Relaxed structures: I41/amd TaBO4(110) on P-31m SrSb2O6(11-20)

2 cells of TaBO4(110) on 1 of SrSb2O6(11-20), with [001] along [0001]; the film is strained by +4.4% and −2.5% in the plane and −1.0% along its normal. The learned potential PET-MAD placed the film on the substrate, for up to three pairs of terminations. DFT then relaxed up to 6 Å on each side of the interface, with the rest of the substrate held and the rest of the film rigid, and the same atoms of each slab alone.

The interface (16 B, 106 O, 14 Sb, 7 Sr and 16 Ta atoms), relaxed in r2SCAN+rVV10:
159
Lattice="5.3474 0 0 0 9.1558 0 0 0 50.4" pbc="T T F"
O 1.588 1.703 7.348
O 1.588 7.448 7.345
O 1.15 4.577 7.929
Sb 2.303 3.039 8.411
Sb 2.304 6.115 8.409
Sr 0.118 9.154 8.36
O 3.579 4.576 8.675
O 3.697 1.841 9.337
O 3.698 7.312 9.337
O 1.461 2.849 10.172
O 1.457 6.308 10.166
O 1.571 -0.001 10.379
Sr 5.216 4.577 10.933
Sb 2.681 1.53 11.035
Sb 2.68 7.623 11.033
O 3.814 9.153 11.636
O 3.788 2.849 12.034
O 3.786 6.303 12.034
O 1.566 1.726 12.688
O 1.566 7.43 12.688
O 1.566 4.578 13.034
Sr 0 0 13.684
Sb 2.674 3.052 13.684
Sb 2.674 6.104 13.684
O 3.781 4.578 14.335
O 3.781 1.726 14.681
O 3.781 7.43 14.681
O 1.566 2.852 15.331
O 1.566 6.303 15.331
O 1.566 0 15.677
Sb 2.674 1.526 16.327
Sr 0 4.578 16.327
Sb 2.674 7.63 16.327
O 3.781 0 16.978
O 3.781 2.852 17.324
O 3.781 6.303 17.324
O 1.566 1.726 17.974
O 1.566 7.43 17.974
O 1.566 4.578 18.32
Sr 0 0 18.97
Sb 2.674 3.052 18.97
Sb 2.674 6.104 18.97
O 3.781 4.578 19.621
O 3.772 7.459 19.916
O 3.778 1.734 19.97
O 1.591 2.875 20.648
O 1.583 6.313 20.622
O 1.553 0.021 20.999
Sb 2.692 1.544 21.638
Sb 2.698 7.656 21.571
Sr 5.333 4.579 21.667
O 3.811 0.013 22.201
O 3.911 6.451 22.56
O 3.868 2.762 22.683
O 1.663 1.708 23.328
O 1.648 7.427 23.258
O 1.73 4.694 23.41
Sr 0.014 8.968 24.102
Sb 2.692 3.182 24.249
Sb 2.816 6.134 24.197
O 4.029 4.618 24.617
O 3.688 7.51 25.254
O 1.234 3.155 25.553
O 3.321 2.048 25.798
O 0.529 7.16 26.113
O 2.403 5.659 26.16
O 0.033 0.907 26.26
B 4.301 1.643 26.856
B 1.455 6.452 26.924
Ta 1.539 1.942 26.98
Ta 4.187 6.555 26.979
O 5.025 2.685 27.64
O 3.247 0.98 27.683
O 0.51 5.593 27.698
O 2.386 7.288 27.736
O 1.873 3.357 28.31
O 3.723 4.972 28.303
O 4.556 7.955 28.312
O 1.094 0.416 28.436
Ta 0.094 4.141 29.081
B 2.798 4.184 29.108
Ta 2.784 8.723 29.135
B 0.149 8.76 29.149
O 4.523 0.36 29.919
O 3.724 3.363 29.886
O 1.841 4.954 29.881
O 1.049 7.911 29.92
O 2.404 1.058 30.519
O 0.515 2.648 30.478
O 5.064 5.632 30.494
O 3.194 7.229 30.492
B 1.454 1.859 31.283
Ta 4.128 1.857 31.284
Ta 1.454 6.435 31.284
B 4.128 6.436 31.283
O 0.516 1.06 32.076
O 2.392 2.663 32.069
O 3.19 5.638 32.076
O 5.065 7.241 32.069
O 3.729 0.373 32.667
O 4.526 3.35 32.661
O 1.056 4.95 32.667
O 1.852 7.928 32.661
B 0.117 4.146 33.455
Ta 2.792 4.148 33.455
Ta 0.118 8.726 33.455
B 2.791 8.724 33.455
O 1.058 3.363 34.248
O 3.732 7.941 34.248
O 1.851 0.347 34.254
O 4.524 4.925 34.254
O 5.068 1.075 34.83
O 3.186 2.635 34.825
O 2.394 5.652 34.83
O 0.513 7.213 34.825
Ta 1.454 1.857 35.625
B 4.128 1.859 35.624
B 1.454 6.436 35.624
Ta 4.128 6.435 35.625
O 3.19 1.06 36.418
O 5.065 2.663 36.411
O 0.516 5.638 36.418
O 2.392 7.241 36.411
O 1.056 0.373 37.009
O 1.852 3.35 37.003
O 3.729 4.95 37.009
O 4.526 7.928 37.003
Ta 0.118 4.148 37.796
B 2.791 4.146 37.797
B 0.117 8.724 37.797
Ta 2.792 8.726 37.796
O 4.526 0.357 38.589
O 3.73 3.356 38.586
O 1.852 4.935 38.589
O 1.056 7.934 38.586
O 2.396 1.07 39.164
O 0.514 2.646 39.164
O 5.069 5.648 39.164
O 3.187 7.224 39.164
B 1.456 1.859 39.931
B 4.13 6.437 39.931
Ta 4.13 1.859 39.977
Ta 1.456 6.437 39.977
O 0.535 1.03 40.722
O 2.377 2.691 40.721
O 3.209 5.608 40.722
O 5.051 7.269 40.721
O 3.658 0.502 41.423
O 4.603 3.213 41.424
O 0.984 5.08 41.423
O 1.929 7.791 41.424
Ta 2.798 4.149 42.016
Ta 0.124 8.727 42.016
B 0.123 4.15 42.308
B 2.797 8.728 42.308
O 1.647 0.13 43.038
O 1.272 3.593 43.04
O 4.321 4.708 43.038
O 3.946 8.171 43.04

The strained slab of I41/amd TaBO4(110) alone (16 B, 64 O and 16 Ta atoms), relaxed in r2SCAN+rVV10:
96
Lattice="5.3474 0 0 0 9.1558 0 0 0 30.24" pbc="T T F"
O 5.273 1.296 6.628
O 2.979 2.433 6.627
O 2.599 5.874 6.628
O 0.305 7.011 6.627
B 4.126 1.865 7.351
B 1.452 6.443 7.351
Ta 1.452 1.866 7.64
Ta 4.126 6.444 7.64
O 3.254 0.934 8.233
O 5 2.8 8.229
O 0.58 5.512 8.233
O 2.326 7.378 8.229
O 1.041 0.403 8.938
O 1.864 3.33 8.936
O 3.715 4.981 8.938
O 4.538 7.909 8.936
Ta 0.116 4.154 9.683
B 2.789 4.154 9.727
B 0.116 8.732 9.728
Ta 2.789 8.732 9.683
O 4.523 0.367 10.496
O 3.73 3.362 10.492
O 1.849 4.944 10.496
O 1.056 7.94 10.492
O 2.392 1.073 11.073
O 0.512 2.655 11.069
O 5.066 5.651 11.073
O 3.186 7.233 11.069
B 1.452 1.866 11.863
Ta 4.126 1.865 11.864
Ta 1.452 6.443 11.864
B 4.126 6.444 11.863
O 2.39 2.671 12.649
O 5.063 7.249 12.649
O 0.515 1.068 12.657
O 3.188 5.646 12.657
O 3.728 0.38 13.248
O 4.524 3.358 13.242
O 1.054 4.958 13.248
O 1.851 7.936 13.242
B 0.115 4.154 14.036
Ta 2.79 4.156 14.035
Ta 0.116 8.734 14.035
B 2.789 8.732 14.036
O 1.849 0.355 14.835
O 1.056 3.371 14.829
O 4.522 4.933 14.835
O 3.73 7.949 14.829
O 5.066 1.083 15.41
O 3.184 2.643 15.406
O 2.392 5.66 15.41
O 0.511 7.221 15.406
Ta 1.452 1.865 16.206
B 4.126 1.866 16.205
B 1.452 6.444 16.205
Ta 4.126 6.443 16.206
O 3.188 1.068 16.998
O 5.063 2.671 16.991
O 0.515 5.646 16.998
O 2.39 7.249 16.991
O 1.054 0.38 17.589
O 1.851 3.358 17.583
O 3.728 4.958 17.589
O 4.524 7.936 17.583
Ta 0.116 4.156 18.377
B 2.789 4.154 18.377
B 0.115 8.732 18.377
Ta 2.79 8.734 18.377
O 4.524 0.365 19.169
O 3.728 3.364 19.166
O 1.851 4.943 19.169
O 1.054 7.942 19.166
O 2.394 1.078 19.744
O 0.512 2.654 19.744
O 5.068 5.656 19.744
O 3.186 7.232 19.744
B 1.455 1.867 20.511
B 4.128 6.445 20.511
Ta 4.128 1.867 20.558
Ta 1.454 6.445 20.558
O 0.533 1.038 21.303
O 2.375 2.699 21.302
O 3.207 5.616 21.303
O 5.049 7.277 21.302
O 3.656 0.51 22.003
O 4.601 3.221 22.005
O 0.982 5.088 22.003
O 1.927 7.799 22.005
Ta 2.796 4.157 22.596
Ta 0.123 8.735 22.596
B 0.121 4.158 22.888
B 2.795 8.736 22.888
O 1.645 0.138 23.619
O 1.27 3.601 23.62
O 4.319 4.716 23.619
O 3.944 8.179 23.62
